Relaxed structures: YTi2S4I

Films of YTi2S4I with (101) faces were cut to different thicknesses. Each has the bulk's composition, and bare surfaces. Indices refer to the conventional cell of the ordered crystal (P4/mmm). The in-plane lattice was held at the bulk's, and all atoms relaxed.

YTi2S4I (P4/mmm), relaxed in r2SCAN (VASP):
{"group": "P4/mmm", "cell": {"a": 4.691, "c": 9.372}, "sites": [["I", "1a", 0, 0, 0], ["S", "4i", 0, 0.5, 0.3225], ["Ti", "2g", 0, 0, 0.2939], ["Y", "1d", 0.5, 0.5, 0.5]]}

The (101) surface of YTi2S4I (P4/mmm), 4.1 Å film, relaxed in r2SCAN (VASP):
8
Lattice="10.4794 0 0 0 4.6909 0 0 0 15.6327" pbc="T T F"
S 5.428 2.345 6.526
S 1.87 0 6.62
Ti 5.573 0 7.239
I 8.287 0 7.816
Y 3.047 2.345 7.816
Ti 0.521 0 8.394
S 4.223 0 9.013
S 0.666 2.345 9.106

The (101) surface of YTi2S4I (P4/mmm), 8.3 Å film, relaxed in r2SCAN (VASP) (doubtful: the cells may differ in a second way, such as a distortion that only some of them made, so their differences needn't come from the stated change):
16
Lattice="10.4794 0 0 0 4.6909 0 0 0 19.7725" pbc="T T F"
I 8.884 0 6.612
S 5.31 2.345 6.686
S 2.585 0 7.062
Ti 4.887 0 7.096
Ti 0.37 0 8.353
S 0.679 2.345 8.459
Y 3.375 2.345 8.609
S 4.839 0 9.403
S 9.542 0 10.37
Y 0.526 2.345 11.163
S 3.222 2.345 11.313
Ti 3.531 0 11.42
S 1.316 0 12.711
Ti 9.494 0 12.677
S 9.071 2.345 13.086
I 5.497 0 13.161

The (101) surface of YTi2S4I (P4/mmm), 12.4 Å film, relaxed in r2SCAN (VASP):
24
Lattice="10.4794 0 0 0 4.6909 0 0 0 23.9124" pbc="T T F"
S 5.128 2.345 6.159
Ti 5.589 0 6.79
S 1.887 0 6.995
I 8.209 0 7.208
Y 3.053 2.345 8.049
Ti 0.467 0 8.803
S 4.659 0 8.778
S 0.423 2.345 8.987
S 3.407 2.345 10.783
Ti 3.549 0 10.921
S 9.934 0 11.046
I 6.094 0 11.956
Y 0.854 2.345 11.956
S 2.254 0 12.867
Ti 8.639 0 12.991
S 8.781 2.345 13.13
S 1.286 2.345 14.926
Ti 1.242 0 15.11
S 7.529 0 15.135
Y 9.135 2.345 15.864
I 3.979 0 16.705
S 10.301 0 16.917
Ti 6.599 0 17.123
S 7.06 2.345 17.753
